Relaxed structures from a DFT study of a Si vacancy near the interface of SiO2 on the polar faces of 4H-SiC

They can include metastable forms and reference structures, such as a clean host or a free molecule. Learned potentials proposed many of the starting structures, and made any amorphous part.

A periodic cell (C91H8O63Si119, net moment 2 μB), relaxed in r2SCAN:
281
Lattice="11.0972 0 0 -0.4268 11.089 0 -0.8096 0.6209 25.9901" pbc="T T T"
C 4.052 4.601 0.51
C 4.922 1.601 0.649
C 3.16 7.588 0.628
C 7.951 1.004 0.736
C 0.962 5.265 0.731
C 6.149 6.825 0.703
C 8.265 8.988 0.698
C 10.839 0.074 0.763
C 1.874 2.346 0.762
C 10.004 3.014 0.789
C 7.024 3.852 0.783
C 9.173 6.028 0.82
C 0.171 8.247 0.806
C 5.294 9.778 0.776
C 2.307 10.522 0.755
Si 3.614 2.862 1.235
Si 2.743 5.817 1.173
Si 5.73 5.093 1.301
Si 4.867 8.048 1.331
Si 1.884 8.779 1.342
Si 7.023 10.282 1.266
Si 1.448 0.622 1.377
Si 6.588 2.137 1.353
Si 0.593 3.543 1.39
Si 8.728 4.279 1.398
Si -0.237 6.544 1.444
Si 7.843 7.281 1.356
Si 9.972 9.459 1.375
Si 4.023 11.005 1.357
Si 9.621 1.328 1.499
C 2.739 5.804 3.125
C 6.587 2.111 3.242
C 3.608 2.859 3.161
C 5.721 5.072 3.204
C 7.864 7.273 3.242
C 4.866 8.031 3.214
C 1.892 8.764 3.23
C 7.023 10.268 3.185
C 4.023 10.994 3.236
C 1.457 0.627 3.258
C 9.588 1.349 3.337
C 0.604 3.572 3.271
C 8.724 4.314 3.273
C -0.235 6.526 3.3
C 9.988 9.477 3.257
Si 5.298 3.346 3.842
Si 2.329 4.087 3.821
Si 4.436 6.301 3.824
Si 6.579 8.527 3.834
Si 6.16 0.384 3.855
Si 3.174 1.137 3.851
Si 0.2 1.854 3.92
Si 8.289 2.599 3.914
Si 10.424 4.8 3.916
Si 7.434 5.546 3.878
Si 1.484 7.03 3.853
Si 9.569 7.76 3.895
Si 3.593 9.264 3.863
Si 0.606 9.984 3.879
Si 8.714 10.706 3.894
C 6.158 0.365 5.744
C 5.301 3.339 5.74
C 2.333 4.086 5.73
C 4.438 6.303 5.727
C 1.479 7.031 5.749
C 6.574 8.518 5.732
C 3.174 1.13 5.754
C 0.192 1.854 5.792
C 8.29 2.604 5.803
C 10.419 4.802 5.806
C 7.439 5.543 5.782
C 9.572 7.76 5.779
C 3.591 9.258 5.759
C 0.607 9.985 5.775
C 8.711 10.702 5.772
Si 1.472 0.625 6.399
Si 9.569 1.341 6.376
Si 6.57 2.085 6.366
Si 3.601 2.852 6.38
Si 0.634 3.587 6.38
Si 5.712 5.073 6.359
Si 2.747 5.803 6.386
Si -0.242 6.53 6.389
Si 7.86 7.274 6.377
Si 4.87 8.023 6.374
Si 1.89 8.753 6.396
Si 9.998 9.481 6.403
Si 7.003 10.226 6.392
Si 4.024 10.979 6.384
Si 8.722 4.337 6.503
C 9.582 1.292 8.238
C 6.531 2.043 8.237
C 5.701 5.07 8.236
C -0.051 6.582 8.223
C 7.717 7.415 8.208
C 1.474 0.626 8.288
C 3.6 2.845 8.278
C 0.645 3.578 8.252
C 2.751 5.798 8.289
C 4.858 8.023 8.273
C 1.89 8.762 8.291
C 10.004 9.479 8.289
C 7.001 10.236 8.285
C 4.013 10.968 8.281
C 8.689 4.183 8.396
Si 10.067 2.984 8.81
Si 6.911 3.765 8.794
Si 7.862 0.871 8.89
Si 4.85 1.594 8.922
Si 1.905 2.357 8.92
Si 4.018 4.568 8.918
Si 1.04 5.292 8.937
Si 6.143 6.784 8.908
Si 3.166 7.529 8.925
Si 0.177 8.262 8.931
Si 8.299 9.006 8.926
Si 5.296 9.743 8.92
Si 2.32 10.482 8.916
Si -0.66 11.2 8.899
Si 8.728 4.356 10.409
C 6.949 3.823 10.643
C 10.06 3.061 10.672
C 7.875 0.899 10.795
C 4.861 1.629 10.847
C 1.902 2.393 10.825
C 4.029 4.596 10.824
C 1.045 5.326 10.847
C 6.157 6.817 10.803
C 3.183 7.555 10.835
C 0.165 8.259 10.821
C 8.3 9.002 10.818
C 5.303 9.77 10.828
C 2.317 10.504 10.807
C -0.665 11.245 10.787
C 9.101 5.87 11.271
Si 1.468 0.664 11.408
Si 9.591 1.411 11.393
Si 6.591 2.152 11.385
Si 0.593 3.606 11.445
Si 5.767 5.078 11.375
Si 1.887 8.785 11.436
Si 10.008 9.53 11.417
Si 7.015 10.266 11.438
Si 3.595 2.891 11.494
Si 2.763 5.835 11.469
Si -0.243 6.536 11.492
Si 7.852 7.282 11.473
Si 4.894 8.057 11.477
Si 4.014 10.989 11.479
C 8.863 4.85 12.533
C 5.826 5.118 13.248
C 1.478 0.708 13.267
C 9.588 1.524 13.348
C 6.642 2.245 13.295
C 1.893 8.84 13.31
C 10.015 9.611 13.284
C 7.019 10.335 13.328
C 0.57 3.662 13.394
C 2.799 5.889 13.376
C -0.22 6.622 13.397
C 7.871 7.376 13.367
C 4.921 8.093 13.426
C 4.032 11.023 13.404
C 3.595 2.948 13.463
Si 8.38 2.99 13.596
Si 7.636 5.543 13.73
Si 10.236 4.889 13.782
Si 6.188 0.497 13.941
Si 5.37 3.455 13.936
Si 4.57 6.33 13.926
Si 9.6 7.882 13.903
Si 0.622 10.083 13.897
Si 8.721 10.85 13.917
Si 3.166 1.181 13.967
Si 0.226 1.918 13.974
Si 2.253 4.227 14.045
Si 1.473 7.131 13.957
Si 6.645 8.609 14.018
Si 3.567 9.262 14.046
C 8.708 4.381 14.882
H 1.364 7.221 15.404
O 9.525 8.037 15.529
O 0.671 10.243 15.545
O 6.074 0.547 15.557
O 2.947 1.067 15.599
O 0.409 1.686 15.639
O 5.564 3.645 15.569
O 4.816 6.177 15.552
O 8.738 10.622 15.557
O 1.983 4.513 15.662
O 6.971 8.691 15.652
O 3.339 8.987 15.666
H 8.635 4.22 15.954
Si 1.52 0.582 16.225
Si 8.483 9.122 16.161
Si 5.208 4.918 16.508
Si 6.226 0.82 17.13
H 10.385 1.768 17.086
Si 2.419 5.148 17.101
O 2.49 6.764 17.127
Si 3.09 8.277 17.122
O 7.454 1.849 17.321
O 3.896 4.552 17.38
O 6.292 5.294 17.639
O 4.888 1.52 17.737
O 8.773 9.071 17.727
O 1.64 0.446 17.827
O 4.554 8.226 17.787
O 6.075 10.468 17.835
O 10.016 1.561 17.957
O 2.086 9.131 18.066
O 1.52 4.605 18.331
Si 8.614 2.205 18.387
O 8.749 3.831 18.485
Si 5.596 9.124 18.616
O 8.973 6.547 18.678
Si 8.41 8.053 18.931
Si 1.482 10.357 18.941
O 6.797 8.119 19.014
Si 4.565 2.261 19.149
Si 5.9 5.081 19.239
O 2.999 2.629 19.293
O 5.492 3.533 19.428
Si 8.726 5.134 19.454
Si 1.887 3.73 19.661
H 4.851 5.989 19.694
O 0.079 10.046 19.672
O 8.163 1.512 19.782
O 4.884 9.604 19.97
O 7.251 5.284 20.109
O 0.527 3.026 20.195
O 2.525 10.706 20.152
O 4.989 1.202 20.285
O 9.047 8.63 20.284
O 9.816 4.911 20.621
Si 4.075 10.804 20.661
Si -1.002 9.728 20.833
O 2.435 4.681 20.885
Si 8.67 1.208 21.283
Si -0.519 3.641 21.287
O 9.262 11.032 21.312
O 9.516 2.522 21.733
O 1.045 6.725 21.759
O -0.25 9.042 22.096
O 7.355 0.955 22.216
Si 1.649 5.276 22.181
O 4.521 10.696 22.215
O 0.404 4.248 22.495
Si 0.173 7.646 22.768
Si 5.631 11.529 23.072
O 9.952 6.787 23.211
O 2.527 5.529 23.517
O 5.229 1.566 23.852
O 8.832 4.432 24.104
O 1.116 7.907 24.064
O 4.059 3.673 24.216
O 9.76 1.999 24.317
O 5.078 5.95 24.32
O 3.924 8.139 24.272
O 6.664 8.216 24.279
O 2.39 10.084 24.336
O 8.704 10.339 24.334
O 6.163 10.628 24.29
O -0.007 11.204 24.334
O 2.617 1.544 24.366
Si 9.583 5.854 24.475
Si 3.665 5.155 24.614
Si 4.062 2.18 24.756
Si 5.313 7.476 24.825
Si 2.432 8.529 24.771
Si 7.307 9.639 24.833
Si 1.493 11.282 24.904
Si 9.625 11.592 24.888
Si 8.795 3.092 25.049
O 7.444 2.107 25.329
O -0.102 5.638 25.289
O 8.535 6.73 25.361
H 0.978 2.982 25.657
H 6.248 4.462 25.679
H -0.659 8.813 25.701
H 4.452 10.409 25.673

A periodic cell (C91H8O63Si119, charge -1, net moment 3 μB), relaxed in r2SCAN:
281
Lattice="11.0972 0 0 -0.4268 11.089 0 -0.8096 0.6209 25.9901" pbc="T T T"
C 4.057 4.626 0.503
C 4.928 1.625 0.642
C 3.166 7.616 0.624
C 7.957 1.032 0.731
C 0.968 5.292 0.725
C 6.154 6.854 0.697
C 8.272 9.018 0.697
C 10.847 0.101 0.758
C 1.881 2.373 0.756
C 10.01 3.043 0.779
C 7.029 3.881 0.773
C 9.179 6.058 0.81
C 0.178 8.279 0.798
C 5.3 9.806 0.777
C 2.313 10.551 0.753
Si 3.621 2.889 1.236
Si 2.749 5.844 1.174
Si 6.592 2.166 1.347
Si 5.735 5.121 1.297
Si 4.873 8.076 1.334
Si 1.89 8.809 1.343
Si 7.029 10.312 1.271
Si 1.455 0.652 1.379
Si 0.601 3.57 1.385
Si 8.733 4.309 1.391
Si -0.23 6.575 1.436
Si 7.85 7.312 1.354
Si 9.979 9.489 1.378
Si 4.03 11.033 1.361
Si 9.629 1.355 1.492
C 2.746 5.833 3.122
C 6.589 2.141 3.229
C 3.616 2.889 3.159
C 5.725 5.103 3.193
C 7.872 7.309 3.231
C 4.873 8.062 3.212
C 1.9 8.796 3.227
C 7.03 10.302 3.186
C 4.03 11.026 3.236
C 1.464 0.658 3.256
C 9.599 1.377 3.323
C 0.614 3.6 3.259
C 8.732 4.346 3.259
C -0.227 6.562 3.285
C 9.995 9.51 3.255
Si 5.306 3.378 3.844
Si 2.336 4.117 3.824
Si 4.444 6.332 3.827
Si 6.588 8.56 3.841
Si 6.167 0.419 3.862
Si 3.181 1.168 3.857
Si 0.206 1.886 3.921
Si 8.294 2.622 3.89
Si 10.44 4.836 3.899
Si 7.436 5.585 3.862
Si 1.491 7.062 3.856
Si 9.577 7.793 3.897
Si 3.602 9.296 3.868
Si 0.614 10.015 3.883
Si 8.722 10.74 3.9
C 5.309 3.372 5.74
C 2.339 4.117 5.731
C 7.44 5.586 5.747
C 4.449 6.334 5.727
C 1.486 7.063 5.744
C 6.587 8.554 5.731
C 6.166 0.406 5.75
C 3.18 1.164 5.757
C 0.197 1.888 5.792
C 8.292 2.618 5.76
C 10.438 4.84 5.771
C 9.581 7.796 5.772
C 3.602 9.293 5.758
C 0.616 10.02 5.773
C 8.721 10.743 5.776
Si 1.477 0.659 6.406
Si 9.573 1.386 6.39
Si 6.584 2.129 6.381
Si 3.61 2.885 6.388
Si 0.634 3.622 6.387
Si 8.727 4.363 6.393
Si 5.729 5.104 6.367
Si 2.755 5.838 6.389
Si -0.24 6.563 6.406
Si 7.874 7.306 6.396
Si 4.884 8.058 6.378
Si 1.9 8.785 6.398
Si 10.005 9.517 6.407
Si 7.012 10.264 6.401
Si 4.033 11.015 6.392
C 8.689 4.176 8.213
C 5.721 5.104 8.244
C -0.084 6.608 8.23
C 7.759 7.421 8.219
C 1.479 0.664 8.293
C 9.582 1.37 8.259
C 6.564 2.114 8.26
C 3.611 2.878 8.285
C 0.647 3.616 8.259
C 2.763 5.829 8.284
C 4.869 8.057 8.27
C 1.901 8.8 8.285
C 10.01 9.529 8.286
C 7.011 10.284 8.29
C 4.029 11.014 8.287
Si 6.983 3.853 8.84
Si 7.871 0.918 8.913
Si 4.877 1.642 8.937
Si 1.908 2.395 8.924
Si 10.046 3.097 8.854
Si 4.035 4.604 8.918
Si 1.038 5.336 8.921
Si 6.169 6.82 8.898
Si 3.175 7.561 8.917
Si 0.179 8.287 8.913
Si 8.303 9.029 8.913
Si 5.309 9.776 8.92
Si 2.33 10.517 8.917
Si -0.664 11.252 8.909
C 10.056 3.093 10.71
C 6.975 3.851 10.687
C 9.163 6.14 10.738
C 7.876 0.93 10.826
C 1.908 2.409 10.833
C 4.037 4.609 10.828
C 1.056 5.341 10.828
C 6.155 6.833 10.792
C 3.187 7.569 10.827
C 0.197 8.31 10.8
C 8.294 9.063 10.805
C 5.308 9.786 10.829
C 2.328 10.528 10.808
C -0.667 11.276 10.803
C 4.878 1.651 10.868
Si 8.738 4.386 11.027
Si 1.471 0.677 11.413
Si 9.588 1.432 11.446
Si 6.605 2.172 11.444
Si 5.771 5.097 11.39
Si -0.262 6.571 11.37
Si 7.885 7.308 11.36
Si 1.894 8.804 11.424
Si 10.012 9.547 11.403
Si 7.02 10.287 11.441
Si 3.601 2.903 11.499
Si 0.602 3.625 11.455
Si 2.761 5.844 11.457
Si 4.898 8.061 11.464
Si 4.021 11.001 11.479
C 8.742 4.36 12.781
C 1.475 0.682 13.276
C 5.813 5.086 13.274
C -0.279 6.545 13.3
C 7.894 7.286 13.284
C 1.879 8.803 13.304
C 10.014 9.567 13.276
C 7.018 10.289 13.335
C 9.583 1.461 13.43
C 6.619 2.184 13.381
C 0.565 3.631 13.414
C 2.783 5.863 13.369
C 4.916 8.061 13.415
C 4.019 10.987 13.407
C 3.583 2.925 13.468
Si 10.192 4.806 13.827
Si 7.64 5.451 13.774
Si 9.593 7.818 13.847
Si 8.357 2.896 13.852
Si 4.553 6.304 13.927
Si 1.419 7.078 13.901
Si 0.615 10.049 13.894
Si 8.727 10.788 13.933
Si 6.17 0.437 13.963
Si 3.163 1.153 13.966
Si 0.222 1.882 13.995
Si 5.35 3.419 13.963
Si 2.246 4.2 14.044
Si 6.661 8.534 13.967
Si 3.556 9.223 14.036
C 8.717 4.411 15.115
H 1.267 7.153 15.351
O 9.534 7.954 15.485
O 0.671 10.216 15.546
O 6.053 0.446 15.585
O 2.958 1.036 15.604
O 5.509 3.624 15.602
O 4.786 6.167 15.563
O 6.983 8.578 15.608
O 8.732 10.533 15.571
O 0.424 1.665 15.664
O 2 4.479 15.67
O 3.329 8.954 15.663
Si 8.485 9.019 16.13
Si 1.53 0.552 16.224
H 8.694 4.442 16.202
Si 5.186 4.916 16.521
Si 6.214 0.757 17.142
H 10.387 1.735 17.082
Si 2.403 5.134 17.101
O 2.444 6.751 17.111
Si 3.078 8.249 17.113
O 7.437 1.797 17.322
O 3.885 4.572 17.424
O 6.278 5.283 17.655
O 8.756 8.972 17.702
O 4.877 1.461 17.751
O 4.539 8.182 17.794
O 1.225 11.511 17.83
O 6.074 10.417 17.87
O 10.008 1.532 17.951
O 2.09 9.107 18.074
O 1.503 4.585 18.333
Si 8.601 2.159 18.382
O 8.725 3.781 18.518
Si 5.577 9.074 18.634
O 8.952 6.491 18.698
Si 8.392 7.998 18.933
Si 1.479 10.332 18.939
O 6.779 8.074 19.045
Si 4.555 2.221 19.149
Si 5.882 5.045 19.248
O 2.992 2.605 19.292
O 5.489 3.489 19.42
Si 8.701 5.086 19.48
Si 1.881 3.709 19.657
H 4.833 5.941 19.723
O 0.066 10.025 19.654
O 8.155 1.46 19.776
O 4.855 9.559 19.984
O 7.227 5.24 20.133
O 0.524 3.004 20.197
O 2.507 10.676 20.169
O 4.971 1.169 20.296
O 9.046 8.597 20.272
O 9.798 4.878 20.643
Si 4.059 10.77 20.672
Si 10.09 9.7 20.816
O 2.431 4.657 20.883
Si 8.664 1.173 21.277
Si -0.521 3.611 21.294
O 9.251 10.994 21.309
O 9.518 2.483 21.726
O 1.047 6.704 21.753
O -0.237 9.029 22.076
O 7.346 0.937 22.21
Si 1.649 5.255 22.179
O 4.518 10.671 22.224
O 0.406 4.225 22.496
Si 0.188 7.64 22.76
Si 5.62 11.525 23.07
O 9.96 6.795 23.201
O 2.528 5.517 23.511
O 5.217 1.572 23.832
O 1.137 7.917 24.047
O 8.836 4.453 24.093
O 4.092 3.695 24.217
O 9.764 2.025 24.313
O 5.076 5.983 24.308
O 3.931 8.173 24.266
O 6.67 8.242 24.275
O 2.384 10.109 24.331
O 8.704 10.369 24.328
O 6.16 10.649 24.301
O -0.004 11.23 24.328
O 2.618 1.573 24.361
Si 9.587 5.872 24.472
Si 3.674 5.172 24.613
Si 4.068 2.2 24.753
Si 5.316 7.505 24.823
Si 2.438 8.554 24.77
Si 7.312 9.665 24.838
Si 1.495 11.311 24.905
Si 9.63 11.618 24.888
Si 8.798 3.116 25.045
O 7.444 2.135 25.319
O -0.096 5.664 25.282
O 8.539 6.755 25.349
H 0.99 3.006 25.651
H 6.252 4.491 25.669
H -0.651 8.853 25.693
H 4.457 10.438 25.675

A periodic cell (C91H8O63Si119, charge -1, net moment 1 μB), relaxed in r2SCAN:
281
Lattice="11.0972 0 0 -0.4268 11.089 0 -0.8096 0.6209 25.9901" pbc="T T T"
C 4.05 4.621 0.527
C 3.158 7.608 0.644
C 4.923 1.618 0.664
C 6.147 6.844 0.72
C 8.262 9.007 0.715
C 10.835 0.095 0.779
C 7.947 1.023 0.758
C 1.868 2.37 0.782
C 9.998 3.037 0.81
C 7.022 3.873 0.807
C 0.958 5.283 0.753
C 9.169 6.046 0.843
C 0.168 8.262 0.824
C 5.293 9.797 0.791
C 2.302 10.541 0.772
Si 2.738 5.838 1.197
Si 3.612 2.882 1.254
Si 5.731 5.113 1.33
Si 7.021 10.3 1.292
Si 1.444 0.646 1.396
Si 6.588 2.158 1.379
Si 0.586 3.567 1.423
Si 8.723 4.3 1.435
Si 7.841 7.299 1.382
Si 4.868 8.068 1.354
Si 1.88 8.796 1.364
Si 9.97 9.479 1.393
Si 4.021 11.023 1.375
Si 9.616 1.35 1.523
Si -0.242 6.559 1.473
C 2.73 5.83 3.144
C 3.607 2.883 3.173
C 5.721 5.097 3.227
C 4.87 8.054 3.233
C 1.889 8.78 3.249
C 7.022 10.284 3.206
C 4.02 11.015 3.247
C 1.454 0.652 3.27
C 6.587 2.132 3.263
C 0.592 3.6 3.301
C 8.717 4.335 3.303
C -0.246 6.541 3.323
C 7.865 7.291 3.26
C 9.988 9.5 3.268
C 9.585 1.374 3.356
Si 2.324 4.111 3.839
Si 4.431 6.325 3.842
Si 6.158 0.404 3.872
Si 3.173 1.162 3.865
Si 0.196 1.88 3.944
Si 5.298 3.37 3.864
Si 7.439 5.567 3.934
Si 1.464 7.048 3.887
Si 9.567 7.784 3.911
Si 6.59 8.538 3.87
Si 3.594 9.285 3.879
Si 0.607 10.009 3.892
Si 8.715 10.73 3.911
Si 8.288 2.628 3.956
Si 10.399 4.821 3.986
C 2.334 4.114 5.737
C 4.42 6.335 5.732
C 6.152 0.377 5.752
C 3.177 1.158 5.761
C 0.191 1.882 5.809
C 8.28 2.583 5.835
C 5.305 3.365 5.754
C 7.444 5.565 5.821
C 1.443 7.052 5.791
C 9.574 7.794 5.781
C 6.598 8.525 5.778
C 3.594 9.278 5.768
C 0.615 10.016 5.78
C 8.717 10.721 5.779
C 10.38 4.821 5.872
Si 1.475 0.658 6.407
Si 9.569 1.359 6.398
Si 6.568 2.098 6.383
Si 3.606 2.883 6.389
Si 0.628 3.627 6.397
Si 5.711 5.114 6.367
Si 2.73 5.834 6.394
Si -0.29 6.544 6.433
Si 7.893 7.272 6.416
Si 4.882 8.045 6.381
Si 1.891 8.778 6.399
Si 10.006 9.513 6.404
Si 7.01 10.25 6.399
Si 4.023 11.002 6.392
Si 8.641 4.221 6.783
C 6.55 2.07 8.247
C 5.621 5.148 8.235
C 1.488 0.664 8.292
C 9.588 1.326 8.252
C 3.624 2.877 8.281
C 0.714 3.614 8.258
C 2.684 5.856 8.286
C -0.402 6.596 8.34
C 8.023 7.264 8.325
C 4.916 8.052 8.271
C 1.908 8.787 8.284
C 10.028 9.535 8.281
C 7.016 10.263 8.283
C 4.024 11.002 8.285
Si 6.932 3.878 8.626
Si 10.075 3.096 8.696
Si 7.879 0.91 8.893
Si 4.877 1.637 8.928
Si 1.931 2.396 8.919
Si 3.978 4.619 8.91
Si 0.971 5.35 8.919
Si 6.211 6.809 8.891
Si 3.193 7.558 8.914
Si 0.192 8.309 8.909
Si 8.321 9.056 8.905
Si 5.313 9.779 8.913
Si 2.331 10.516 8.912
Si -0.651 11.257 8.903
C 9.267 6.556 8.967
C 7.016 3.883 10.54
C 9.183 6.202 10.454
C 10.054 3.123 10.613
C 7.885 0.937 10.796
C 1.916 2.418 10.823
C 4.035 4.62 10.812
C 1.05 5.357 10.818
C 6.172 6.849 10.776
C 3.197 7.579 10.82
C 0.206 8.328 10.791
C 8.307 9.079 10.792
C 5.315 9.799 10.819
C 2.336 10.539 10.803
C -0.655 11.292 10.791
C 4.884 1.667 10.851
Si 8.755 4.408 10.939
Si 5.789 5.099 11.321
Si 7.893 7.329 11.34
Si 1.48 0.691 11.404
Si 9.597 1.461 11.39
Si 6.624 2.203 11.366
Si 0.596 3.63 11.41
Si 2.765 5.854 11.443
Si -0.254 6.591 11.352
Si 4.907 8.075 11.448
Si 1.907 8.818 11.416
Si 10.022 9.57 11.393
Si 7.027 10.306 11.422
Si 3.605 2.914 11.485
Si 4.032 11.018 11.468
C 8.756 4.419 12.693
C 5.826 5.095 13.215
C 7.913 7.3 13.244
C 1.484 0.698 13.265
C 6.634 2.216 13.313
C -0.286 6.565 13.259
C 1.887 8.818 13.294
C 10.024 9.589 13.261
C 7.028 10.309 13.313
C 9.59 1.49 13.385
C 0.565 3.647 13.379
C 2.787 5.877 13.351
C 4.928 8.074 13.394
C 4.03 11.005 13.396
C 3.591 2.94 13.453
Si 7.645 5.468 13.718
Si 8.368 2.932 13.766
Si 10.196 4.824 13.774
Si 9.601 7.842 13.823
Si 6.185 0.47 13.928
Si 5.364 3.435 13.92
Si 4.567 6.312 13.889
Si 1.421 7.091 13.876
Si 6.672 8.553 13.936
Si 0.625 10.067 13.883
Si 8.734 10.816 13.906
Si 3.17 1.17 13.957
Si 0.226 1.9 13.971
Si 2.248 4.212 14.022
Si 3.568 9.238 14.023
C 8.718 4.427 15.041
H 1.235 7.15 15.323
O 6.081 0.509 15.55
O 4.815 6.17 15.522
O 9.545 7.969 15.459
O 0.676 10.229 15.534
O 8.74 10.555 15.546
O 2.959 1.052 15.594
O 0.422 1.677 15.643
O 5.543 3.635 15.559
O 1.99 4.487 15.648
O 7.002 8.587 15.574
O 3.341 8.969 15.648
H 8.69 4.441 16.128
Si 8.499 9.039 16.105
Si 1.53 0.568 16.212
Si 5.206 4.918 16.484
Si 6.222 0.784 17.117
H 10.385 1.742 17.078
Si 2.415 5.142 17.075
O 2.461 6.759 17.071
Si 3.083 8.261 17.097
O 7.443 1.818 17.325
O 3.898 4.572 17.375
O 6.291 5.288 17.623
O 4.881 1.478 17.73
O 8.774 8.984 17.675
O 1.649 0.43 17.818
O 4.541 8.197 17.783
O 6.075 10.429 17.82
O 10.011 1.534 17.947
O 2.085 9.111 18.054
O 1.526 4.608 18.321
Si 8.609 2.171 18.385
O 8.742 3.793 18.51
Si 5.59 9.093 18.607
O 8.968 6.503 18.684
Si 8.406 8.012 18.909
Si 1.486 10.34 18.927
O 6.793 8.09 19.005
Si 4.561 2.237 19.13
Si 5.891 5.06 19.216
O 2.998 2.624 19.279
O 5.493 3.508 19.396
Si 8.712 5.099 19.471
Si 1.89 3.73 19.65
H 4.84 5.961 19.679
O 0.083 10.033 19.663
O 8.164 1.473 19.78
O 4.889 9.587 19.964
O 7.231 5.259 20.106
O 2.529 10.683 20.143
O 0.527 3.028 20.181
O 9.051 8.613 20.25
O 4.982 1.188 20.277
O 9.796 4.887 20.645
Si 4.079 10.787 20.655
Si -1.002 9.704 20.818
O 2.435 4.672 20.883
Si 8.67 1.18 21.283
Si -0.516 3.62 21.29
O 9.255 10.998 21.309
O 9.531 2.487 21.727
O 1.041 6.704 21.769
O -0.251 9.018 22.08
O 7.352 0.946 22.217
Si 1.653 5.257 22.188
O 4.526 10.687 22.209
O 0.412 4.223 22.495
Si 0.178 7.635 22.778
Si 5.624 11.529 23.077
O 9.953 6.788 23.228
O 2.53 5.512 23.522
O 5.213 1.567 23.845
O 8.831 4.445 24.118
O 1.129 7.914 24.062
O 4.084 3.688 24.239
O 9.75 2.019 24.333
O 5.072 5.974 24.33
O 3.924 8.164 24.288
O 6.662 8.233 24.295
O 2.377 10.102 24.348
O 8.699 10.361 24.349
O 6.158 10.64 24.299
O -0.012 11.229 24.347
O 2.616 1.564 24.383
Si 9.578 5.866 24.501
Si 3.668 5.166 24.635
Si 4.066 2.192 24.774
Si 5.311 7.496 24.847
Si 2.431 8.548 24.79
Si 7.304 9.656 24.855
Si 1.487 11.303 24.924
Si 9.62 11.614 24.909
Si 8.788 3.11 25.074
O 7.435 2.127 25.346
O -0.104 5.659 25.309
O 8.526 6.738 25.38
H 0.966 3.014 25.678
H 6.25 4.485 25.702
H -0.661 8.823 25.719
H 4.454 10.427 25.689
